Relaxed structures from a DFT study of RhH(PF3)4 adsorbed on Rh(111)

They can include metastable forms and reference structures, such as a clean host or a free molecule. Learned potentials proposed many of the starting structures, and made any amorphous part.

A slab (F12HP4Rh101), relaxed in rev-vdW-DF2 with the first 50 atoms held:
118
Lattice="13.4753 0 0 -6.7377 11.67 0 0 0 27.5" pbc="T T F"
Rh 0 1.556 6
Rh 2.695 1.556 6
Rh 5.39 1.556 6
Rh 8.085 1.556 6
Rh 10.78 1.556 6
Rh -1.347 3.89 6
Rh 1.348 3.89 6
Rh 4.043 3.89 6
Rh 6.738 3.89 6
Rh 9.433 3.89 6
Rh -2.695 6.224 6
Rh 0 6.224 6
Rh 2.695 6.224 6
Rh 5.39 6.224 6
Rh 8.085 6.224 6
Rh -4.043 8.558 6
Rh -1.347 8.558 6
Rh 1.348 8.558 6
Rh 4.043 8.558 6
Rh 6.738 8.558 6
Rh -5.39 10.892 6
Rh -2.695 10.892 6
Rh 0 10.892 6
Rh 2.695 10.892 6
Rh 5.39 10.892 6
Rh 1.348 0.778 8.2
Rh 4.043 0.778 8.2
Rh 6.738 0.778 8.2
Rh 9.433 0.778 8.2
Rh 12.128 0.778 8.2
Rh 0 3.112 8.2
Rh 2.695 3.112 8.2
Rh 5.39 3.112 8.2
Rh 8.085 3.112 8.2
Rh 10.78 3.112 8.2
Rh -1.347 5.446 8.2
Rh 1.348 5.446 8.2
Rh 4.043 5.446 8.2
Rh 6.738 5.446 8.2
Rh 9.433 5.446 8.2
Rh -2.695 7.78 8.2
Rh 0 7.78 8.2
Rh 2.695 7.78 8.2
Rh 5.39 7.78 8.2
Rh 8.085 7.78 8.2
Rh -4.043 10.114 8.2
Rh -1.347 10.114 8.2
Rh 1.348 10.114 8.2
Rh 4.043 10.114 8.2
Rh 6.738 10.114 8.2
Rh 8.085 0 10.339
Rh -1.348 2.333 10.352
Rh 1.348 2.332 10.352
Rh 4.044 2.333 10.35
Rh 6.738 2.344 10.355
Rh 9.433 2.344 10.357
Rh -2.699 4.677 10.352
Rh 0 4.668 10.352
Rh 2.697 4.668 10.352
Rh 5.395 4.677 10.352
Rh 8.085 4.691 10.387
Rh -1.358 7.001 10.353
Rh 1.348 7.003 10.352
Rh 4.053 7.001 10.352
Rh 6.749 7.008 10.391
Rh 9.42 7.009 10.392
Rh -2.715 9.325 10.387
Rh -0.009 9.331 10.357
Rh 2.704 9.331 10.356
Rh 5.41 9.324 10.386
Rh 8.086 9.323 10.391
Rh -6.733 11.661 10.354
Rh -4.049 11.661 10.351
Rh -1.356 11.665 10.355
Rh 4.051 11.665 10.357
Rh 8.086 1.536 12.513
Rh 0.005 1.569 12.518
Rh 2.697 1.57 12.519
Rh 5.394 1.553 12.521
Rh 10.778 1.553 12.52
Rh 6.708 3.849 12.513
Rh -1.333 3.884 12.517
Rh 1.347 3.89 12.52
Rh 4.031 3.881 12.518
Rh 9.462 3.852 12.513
Rh -2.663 6.204 12.516
Rh 0.013 6.214 12.517
Rh 2.686 6.214 12.518
Rh 5.356 6.203 12.521
Rh 3.997 8.547 12.511
Rh -1.3 8.552 12.513
Rh 1.35 8.562 12.52
Rh -5.387 10.932 12.522
Rh -2.676 10.938 12.513
Rh 0.017 10.902 12.513
Rh 2.68 10.9 12.512
Rh 5.376 10.935 12.512
Rh 8.083 6.078 12.771
Rh -3.915 8.631 12.772
Rh 6.62 8.626 12.771
H 8.092 7.776 13.28
F 6.827 4.369 15.002
F 9.325 4.384 15.024
F -1.801 8.419 14.991
F 4.529 8.369 15.035
F -3.088 10.559 15.037
F 5.713 10.566 14.978
P 8.071 5.411 15.121
Rh 8.086 7.78 15.123
P -3.333 8.958 15.122
P 6.032 8.973 15.112
F 8.051 5.179 16.728
F -3.114 9.04 16.728
F 5.856 9.13 16.719
P 8.08 7.783 17.386
F 6.878 7.117 18.133
F 9.254 7.079 18.143
F 8.101 9.155 18.137

A slab (F12HP4Rh101), relaxed in rev-vdW-DF2 with the first 50 atoms held:
118
Lattice="13.4753 0 0 -6.7377 11.67 0 0 0 27.5" pbc="T T F"
Rh 0 1.556 6
Rh 2.695 1.556 6
Rh 5.39 1.556 6
Rh 8.085 1.556 6
Rh 10.78 1.556 6
Rh -1.347 3.89 6
Rh 1.348 3.89 6
Rh 4.043 3.89 6
Rh 6.738 3.89 6
Rh 9.433 3.89 6
Rh -2.695 6.224 6
Rh 0 6.224 6
Rh 2.695 6.224 6
Rh 5.39 6.224 6
Rh 8.085 6.224 6
Rh -4.043 8.558 6
Rh -1.347 8.558 6
Rh 1.348 8.558 6
Rh 4.043 8.558 6
Rh 6.738 8.558 6
Rh -5.39 10.892 6
Rh -2.695 10.892 6
Rh 0 10.892 6
Rh 2.695 10.892 6
Rh 5.39 10.892 6
Rh 1.348 0.778 8.2
Rh 4.043 0.778 8.2
Rh 6.738 0.778 8.2
Rh 9.433 0.778 8.2
Rh 12.128 0.778 8.2
Rh 0 3.112 8.2
Rh 2.695 3.112 8.2
Rh 5.39 3.112 8.2
Rh 8.085 3.112 8.2
Rh 10.78 3.112 8.2
Rh -1.347 5.446 8.2
Rh 1.348 5.446 8.2
Rh 4.043 5.446 8.2
Rh 6.738 5.446 8.2
Rh 9.433 5.446 8.2
Rh -2.695 7.78 8.2
Rh 0 7.78 8.2
Rh 2.695 7.78 8.2
Rh 5.39 7.78 8.2
Rh 8.085 7.78 8.2
Rh -4.043 10.114 8.2
Rh -1.347 10.114 8.2
Rh 1.348 10.114 8.2
Rh 4.043 10.114 8.2
Rh 6.738 10.114 8.2
Rh 2.695 0 10.359
Rh 5.393 0 10.359
Rh 13.472 0 10.359
Rh 1.347 2.334 10.357
Rh 4.042 2.334 10.358
Rh 6.739 2.332 10.359
Rh 9.432 2.331 10.358
Rh 12.126 2.332 10.359
Rh -2.695 4.668 10.358
Rh 0 4.668 10.358
Rh 2.695 4.668 10.357
Rh 5.39 4.668 10.359
Rh 8.085 4.668 10.359
Rh -4.043 7.002 10.361
Rh -1.347 7.003 10.358
Rh 1.348 7.005 10.359
Rh 4.041 7.005 10.359
Rh 6.737 7.002 10.359
Rh -5.391 9.336 10.358
Rh -2.695 9.336 10.359
Rh 0.002 9.337 10.358
Rh 2.694 9.344 10.376
Rh 5.388 9.337 10.358
Rh 1.355 11.666 10.375
Rh 4.035 11.666 10.376
Rh 0.008 1.558 12.522
Rh 2.698 1.555 12.53
Rh 5.388 1.558 12.521
Rh 8.088 1.564 12.525
Rh 10.783 1.565 12.527
Rh -1.344 3.892 12.526
Rh 1.35 3.888 12.529
Rh 4.045 3.888 12.53
Rh 6.739 3.891 12.526
Rh 9.435 3.893 12.529
Rh -2.693 6.223 12.529
Rh 0 6.22 12.526
Rh 2.697 6.216 12.523
Rh 5.394 6.22 12.527
Rh 8.088 6.223 12.529
Rh -4.04 8.556 12.529
Rh -1.349 8.554 12.529
Rh 1.342 8.551 12.527
Rh 4.052 8.552 12.524
Rh 6.744 8.554 12.527
Rh -5.385 10.89 12.527
Rh -2.696 10.89 12.526
Rh -0.006 10.885 12.525
Rh 5.4 10.887 12.524
Rh 2.697 10.891 12.682
H 2.697 10.893 14.553
F 7.391 1.778 15.532
F 11.463 1.786 15.529
F 1.505 7.851 15.535
F 3.893 7.857 15.528
F -0.537 11.377 15.527
F 5.925 11.391 15.531
P 7.487 0.344 16.193
P 11.372 0.353 16.194
P 2.699 8.653 16.195
Rh 2.695 10.896 16.306
F 6.825 0.721 17.583
F 12.029 0.736 17.584
F 2.705 7.892 17.585
P 2.695 10.897 18.55
F 9.429 0.604 19.304
F 1.504 10.206 19.305
F 3.889 10.212 19.305

A slab (F12HP4Rh101), relaxed in rev-vdW-DF2 with the first 50 atoms held:
118
Lattice="13.4753 0 0 -6.7377 11.67 0 0 0 27.5" pbc="T T F"
Rh 0 1.556 6
Rh 2.695 1.556 6
Rh 5.39 1.556 6
Rh 8.085 1.556 6
Rh 10.78 1.556 6
Rh -1.347 3.89 6
Rh 1.348 3.89 6
Rh 4.043 3.89 6
Rh 6.738 3.89 6
Rh 9.433 3.89 6
Rh -2.695 6.224 6
Rh 0 6.224 6
Rh 2.695 6.224 6
Rh 5.39 6.224 6
Rh 8.085 6.224 6
Rh -4.043 8.558 6
Rh -1.347 8.558 6
Rh 1.348 8.558 6
Rh 4.043 8.558 6
Rh 6.738 8.558 6
Rh -5.39 10.892 6
Rh -2.695 10.892 6
Rh 0 10.892 6
Rh 2.695 10.892 6
Rh 5.39 10.892 6
Rh 1.348 0.778 8.2
Rh 4.043 0.778 8.2
Rh 6.738 0.778 8.2
Rh 9.433 0.778 8.2
Rh 12.128 0.778 8.2
Rh 0 3.112 8.2
Rh 2.695 3.112 8.2
Rh 5.39 3.112 8.2
Rh 8.085 3.112 8.2
Rh 10.78 3.112 8.2
Rh -1.347 5.446 8.2
Rh 1.348 5.446 8.2
Rh 4.043 5.446 8.2
Rh 6.738 5.446 8.2
Rh 9.433 5.446 8.2
Rh -2.695 7.78 8.2
Rh 0 7.78 8.2
Rh 2.695 7.78 8.2
Rh 5.39 7.78 8.2
Rh 8.085 7.78 8.2
Rh -4.043 10.114 8.2
Rh -1.347 10.114 8.2
Rh 1.348 10.114 8.2
Rh 4.043 10.114 8.2
Rh 6.738 10.114 8.2
Rh 8.085 0 10.333
Rh 10.783 0 10.344
Rh 4.042 2.335 10.349
Rh 6.735 2.338 10.342
Rh 9.431 2.343 10.348
Rh -0.002 9.333 10.344
Rh 2.704 9.333 10.348
Rh -1.355 11.664 10.346
Rh -1.347 2.334 10.35
Rh 1.347 2.332 10.352
Rh -2.699 4.682 10.353
Rh 0 4.669 10.352
Rh 2.697 4.668 10.352
Rh 5.403 4.678 10.367
Rh 8.087 4.684 10.379
Rh -1.361 7.008 10.368
Rh 1.347 7.002 10.35
Rh 4.057 6.999 10.353
Rh 6.753 7.016 10.426
Rh 9.411 7.008 10.428
Rh -2.71 9.33 10.379
Rh 5.403 9.326 10.378
Rh 8.091 9.317 10.426
Rh -4.053 11.658 10.351
Rh 6.738 11.654 10.369
Rh 5.387 1.543 12.515
Rh 8.088 1.535 12.501
Rh 0.008 1.578 12.522
Rh 2.699 1.571 12.522
Rh 10.77 1.564 12.512
Rh 6.693 3.827 12.498
Rh -1.334 3.882 12.52
Rh 1.347 3.89 12.52
Rh 4.022 3.88 12.523
Rh 9.47 3.857 12.51
Rh -2.659 6.182 12.538
Rh 0.017 6.207 12.52
Rh 2.685 6.215 12.522
Rh 5.334 6.21 12.544
Rh 3.994 8.537 12.509
Rh -1.274 8.554 12.499
Rh 1.361 8.562 12.512
Rh -5.369 10.948 12.543
Rh -2.685 10.944 12.512
Rh 0.017 10.906 12.501
Rh 2.675 10.9 12.499
Rh 5.363 10.961 12.497
Rh 8.05 6.043 12.828
Rh -3.872 8.619 12.827
Rh 6.606 8.672 12.823
H 8.088 7.777 13.269
F 7.272 3.776 14.819
F -1.516 9.068 14.812
F 5.018 10.488 14.805
P 6.247 9.357 14.943
P 7.635 5.404 14.951
P -3.112 8.576 14.95
Rh 8.082 7.782 15.106
F 6.257 5.609 15.728
F -2.6 7.277 15.723
F 7.111 10.452 15.719
F 8.686 5.039 16.093
F 5.401 8.636 16.086
F -3.309 9.669 16.094
P 8.079 7.786 17.314
F 7.007 6.932 18.084
F -4.12 7.287 18.084
F 7.874 9.144 18.08
